Relaxed surfaces of Ru2SiGe (Fm-3m)

Miller indices refer to the conventional cell with roughly a = 5.9 Å. A slab's termination, or an adsorbate's site, needn't be the most stable one. Unless it was free, the lattice is the bulk crystal's, which may come from another functional.

A (110) slab (7 Ge, 14 Ru and 7 Si atoms), relaxed in r2SCAN:
28
Lattice="4.1893 0 0 0 5.9246 0 0 0 26.988" pbc="T T F"
Ge 0 2.962 6.948
Si 0 0 7.267
Ru 2.095 1.492 7.316
Ru 2.095 4.432 7.316
Si 2.095 2.962 9.243
Ge 2.095 0 9.288
Ru 0 1.49 9.359
Ru 0 4.435 9.359
Si 0 0 11.367
Ru 2.095 1.482 11.416
Ge 0 2.962 11.414
Ru 2.095 4.443 11.416
Ge 2.095 0 13.494
Ru 0 1.479 13.494
Si 2.095 2.962 13.494
Ru 0 4.446 13.494
Si 0 0 15.621
Ru 2.095 1.482 15.572
Ge 0 2.962 15.574
Ru 2.095 4.443 15.572
Ru 0 1.49 17.629
Ru 0 4.435 17.629
Ge 2.095 0 17.7
Si 2.095 2.962 17.745
Si 0 0 19.722
Ru 2.095 1.492 19.672
Ru 2.095 4.432 19.672
Ge 0 2.962 20.04

A (210) slab (16 Ge, 32 Ru and 16 Si atoms), relaxed in r2SCAN:
64
Lattice="5.9246 0 0 0 13.2479 0 0 0 25.0183" pbc="T T F"
Ge 2.962 3.756 7.355
Si 2.962 10.275 7.501
Ru 1.487 1.901 8.084
Ru 4.438 1.901 8.084
Ge 0 6.462 8.095
Ru 1.444 8.529 8.097
Ru 4.481 8.529 8.097
Ge 2.962 13.222 8.274
Si 0 0.001 8.641
Si 2.962 6.748 8.638
Ru 1.497 4.779 9.148
Ru 4.428 4.779 9.148
Ru 1.491 11.352 9.15
Ru 4.434 11.352 9.15
Ge 0 2.803 9.771
Si 0 9.345 9.793
Si 2.962 2.59 9.863
Ge 2.962 9.241 9.926
Ru 1.479 0.634 10.626
Ru 4.446 0.634 10.626
Ru 1.485 7.269 10.667
Ru 4.44 7.269 10.667
Si 2.962 11.945 11.05
Si 0 5.34 11.148
Ge 2.962 5.301 11.127
Ge 0 11.932 11.213
Ru 1.48 3.353 11.76
Ru 4.445 3.353 11.76
Ru 1.478 9.982 11.785
Ru 4.446 9.982 11.785
Ge 2.962 1.299 12.508
Si 0 1.361 12.478
Si 2.962 7.912 12.54
Ge 0 7.975 12.511
Ru 1.484 12.54 13.233
Ru 4.441 12.54 13.233
Ru 1.483 5.921 13.258
Ru 4.442 5.921 13.258
Ge 2.962 10.59 13.805
Si 2.962 3.933 13.87
Ge 0 3.972 13.891
Si 0 10.576 13.968
Ru 1.478 2.005 14.351
Ru 4.447 2.005 14.351
Ru 1.483 8.64 14.392
Ru 4.441 8.64 14.392
Ge 0 0.033 15.092
Ge 2.962 6.47 15.248
Si 0 6.683 15.155
Si 2.962 13.176 15.225
Ru 1.465 4.494 15.87
Ru 4.459 4.494 15.87
Ru 1.472 11.17 15.868
Ru 4.453 11.17 15.868
Si 0 2.525 16.381
Si 2.962 9.272 16.378
Ge 0 9.299 16.745
Ru 1.519 0.745 16.921
Ru 4.406 0.745 16.921
Ge 2.962 2.811 16.923
Ru 1.476 7.373 16.934
Ru 4.449 7.373 16.934
Si 0 12.246 17.518
Ge 0 5.517 17.664

A (531) slab (22 Ge, 44 Ru and 22 Si atoms), relaxed in r2SCAN:
88
Lattice="7.2562 0 0 2.4187 14.3093 0 0 0 25.4359" pbc="T T F"
Ge 2.619 9.578 7.267
Ru 3.706 3.291 7.644
Ru 4.823 10.624 7.616
Ge 4.602 13.043 7.791
Si 6.035 4.018 7.913
Si 7.209 11.152 7.877
Ru 1.19 4.758 8.139
Ge 3.574 5.695 8.053
Ru 2.298 11.874 8.108
Ge 6.161 8.755 8.299
Ru 6.005 6.347 8.648
Ru 7.166 13.494 8.626
Si 9.629 14.285 8.744
Si 8.402 7.07 8.782
Ru 3.616 8.023 8.985
Ru 2.362 0.822 9.055
Ge 4.771 1.644 9.117
Ru 8.327 9.451 9.335
Ru 7.147 2.402 9.434
Si 2.369 3.265 9.615
Si 3.651 10.477 9.689
Ru 4.821 4.1 10.086
Ru 6.024 11.197 10.081
Ge 8.408 12.054 10.238
Ge 7.23 4.908 10.267
Ru 2.449 5.752 10.506
Ru 3.583 12.858 10.517
Si 4.83 6.573 10.712
Si 5.965 13.663 10.671
Ru 6.04 0.25 11.012
Ru 7.3 7.372 11.085
Ge 1.197 1.015 11.21
Ge 2.43 8.17 11.185
Ru 3.595 1.85 11.496
Ru 4.779 8.97 11.545
Si 7.184 9.786 11.646
Si 6.015 2.658 11.657
Ru 1.178 3.469 11.928
Ru 2.341 10.571 11.866
Ge 3.63 4.282 12.245
Ge 4.824 11.436 12.223
Ru 6.059 5.131 12.505
Ru 7.274 12.304 12.459
Si 1.218 5.938 12.733
Si 2.41 13.073 12.703
Ru 4.825 13.879 12.93
Ru 3.611 6.707 12.977
Ge 4.835 0.419 13.191
Ge 6.06 7.575 13.213
Ru 7.287 1.233 13.508
Ru 8.544 8.44 13.57
Si 2.451 2.044 13.779
Si 3.7 9.225 13.79
Ru 4.87 2.852 13.94
Ru 6.105 10.041 13.891
Ge 7.268 3.686 14.225
Ge 8.454 10.841 14.251
Ru 2.425 4.452 14.424
Ru 3.585 11.639 14.35
Si 6.054 12.438 14.724
Si 4.919 5.348 14.765
Ru 7.301 6.153 14.918
Ru 8.435 13.259 14.93
Ge 2.477 6.957 15.198
Ge 3.654 14.103 15.169
Ru 3.645 0.602 15.35
Ru 4.86 7.813 15.355
Si 7.233 8.534 15.747
Si 6.097 1.437 15.821
Ru 1.318 2.299 16.002
Ru 2.558 9.56 16.1
Ge 3.695 3.057 16.319
Ru 6.104 3.88 16.381
Ru 7.268 10.988 16.451
Si 1.255 4.726 16.692
Si 2.482 11.941 16.654
Ru 3.718 5.517 16.81
Ru 4.879 12.664 16.788
Ge 4.724 10.255 17.137
Ru 1.33 7.137 17.328
Ru 2.438 14.253 17.297
Ge 7.31 13.316 17.383
Si 2.431 0.683 17.523
Ge 6.282 5.967 17.645
Si 3.675 7.859 17.559
Ru 4.759 1.41 17.792
Ru 6.061 8.387 17.819
Ge 8.265 9.433 18.169

A (531) slab (22 Ge, 44 Ru and 22 Si atoms), relaxed in r2SCAN:
88
Lattice="7.2562 0 0 2.4187 14.3093 0 0 0 25.4359" pbc="T T F"
Si 0.235 0.176 7.436
Ge 4.818 1.829 7.61
Ru 3.745 8.15 7.626
Ru 2.465 1.011 7.666
Ge 6.093 8.842 7.674
Ru 7.161 2.447 8.128
Ru 8.399 9.662 8.144
Si 2.403 3.316 8.283
Ge 7.338 4.931 8.33
Si 3.627 10.426 8.346
Ge 8.424 12.049 8.416
Ru 4.893 4.166 8.644
Ru 6.006 11.253 8.612
Ru 2.398 5.649 9.046
Ru 3.595 12.85 8.951
Si 5.964 13.716 9.109
Si 4.726 6.601 9.171
Ru 5.941 0.041 9.362
Ru 7.117 7.204 9.445
Ge 2.302 8.104 9.606
Ge 1.199 1.05 9.753
Ru 3.71 1.845 10.048
Ru 4.867 8.99 10.056
Si 6.032 2.715 10.223
Si 7.216 9.819 10.196
Ru 1.208 3.449 10.517
Ru 2.43 10.63 10.501
Ge 3.635 4.302 10.735
Ge 4.849 11.437 10.746
Ru 6.064 5.091 11.126
Si 1.191 5.897 11.147
Ru 7.268 12.266 11.057
Si 2.406 13.049 11.093
Ru 4.842 13.926 11.442
Ru 3.615 6.775 11.476
Ge 4.842 0.388 11.723
Ge 6.054 7.532 11.703
Ru 7.214 1.179 11.897
Ru 8.424 8.35 11.874
Si 2.424 2.064 12.21
Si 3.615 9.197 12.184
Ru 4.838 2.82 12.52
Ru 6.052 9.996 12.504
Ge 7.263 3.669 12.738
Ge 8.459 10.845 12.698
Ru 2.414 4.518 12.932
Ru 3.628 11.694 12.916
Si 6.041 12.45 13.226
Si 4.85 5.317 13.252
Ru 8.508 13.335 13.539
Ru 7.297 6.164 13.561
Ge 2.411 6.982 13.733
Ge 3.623 14.126 13.713
Ru 3.624 0.588 13.994
Ru 4.851 7.739 13.96
Si 6.06 1.465 14.343
Si 7.275 8.616 14.289
Ru 2.401 9.423 14.31
Ru 1.198 2.247 14.379
Ge 3.617 3.077 14.69
Ge 4.831 10.212 14.701
Ru 6.036 3.884 14.935
Ru 7.258 11.065 14.919
Si 1.25 4.694 15.24
Si 2.434 11.799 15.213
Ru 3.598 5.524 15.38
Ru 4.755 12.669 15.388
Ge 7.266 13.464 15.683
Ge 6.163 6.41 15.829
Ru 1.348 7.309 15.991
Ru 0.105 0.163 16.074
Si 2.501 0.797 16.327
Si 3.74 7.913 16.265
Ru 6.068 8.864 16.39
Ru 4.871 1.664 16.485
Ru 2.46 3.261 16.824
Ru 3.572 10.347 16.792
Ge 7.298 2.465 17.02
Si 4.839 4.088 17.09
Ge 8.383 9.582 17.106
Si 6.063 11.197 17.153
Ru 7.322 4.852 17.292
Ru 8.561 12.067 17.308
Ge 2.373 5.672 17.762
Ru 4.721 6.364 17.81
Ge 3.647 12.685 17.826
Ru 6.001 13.503 17.77
Si 5.812 0.028 18

A (331) slab (16 Ge, 32 Ru and 16 Si atoms), relaxed in r2SCAN:
64
Lattice="8.3787 0 0 2.0947 9.1305 0 0 0 25.2936" pbc="T T F"
Ge 4.191 2.82 7.33
Ru 2.18 1.333 7.74
Ru 6.209 1.344 7.745
Si 2.096 9.129 7.949
Si 6.29 9.081 7.984
Ge 2.086 6.169 8.3
Ge 6.292 6.16 8.326
Ru 4.181 7.624 8.394
Ru 8.388 7.635 8.367
Ru 4.182 4.76 8.916
Ru 8.382 4.793 8.995
Si 2.048 3.294 9.195
Si 6.333 3.303 9.196
Ru 8.382 1.892 9.639
Ru 4.188 1.927 9.709
Ge 2.103 0.438 9.975
Ge 6.277 0.44 9.983
Ru 2.078 8.146 10.335
Ru 6.299 8.159 10.337
Si 8.386 6.664 10.544
Si 4.18 6.723 10.59
Ru 2.13 5.27 10.951
Ru 6.248 5.277 10.951
Ge 8.372 3.849 11.27
Ge 4.195 3.854 11.257
Ru 2.087 2.392 11.649
Ru 6.292 2.393 11.644
Si 8.38 0.968 11.944
Si 4.188 0.945 12.014
Ru 4.187 8.646 12.319
Ru 8.381 8.65 12.362
Ge 2.09 7.211 12.643
Ge 6.288 7.206 12.651
Ru 8.376 5.767 12.931
Ru 4.192 5.771 12.974
Si 2.096 4.341 13.28
Si 6.283 4.318 13.349
Ru 4.197 2.894 13.645
Ru 8.37 2.893 13.65
Ge 2.089 1.432 14.037
Ge 6.29 1.437 14.024
Ru 0.036 0.009 14.343
Ru 4.154 0.016 14.343
Si 4.199 7.694 14.703
Si 8.371 7.752 14.749
Ru 2.08 6.257 14.956
Ru 6.3 6.271 14.959
Ge 4.181 4.848 15.319
Ge 8.386 4.846 15.311
Ru 2.096 3.359 15.585
Ru 6.281 3.394 15.655
Si 4.236 1.992 16.098
Si 8.33 1.983 16.098
Ru 6.28 0.493 16.298
Ru 2.102 0.526 16.378
Ru 4.198 6.793 16.899
Ru 8.369 6.782 16.927
Ge 6.292 8.248 16.994
Ge 2.087 8.257 16.968
Si 2.089 5.335 17.309
Si 6.283 5.287 17.345
Ru 8.454 3.942 17.548
Ru 4.104 3.953 17.554
Ge 2.093 2.466 17.963
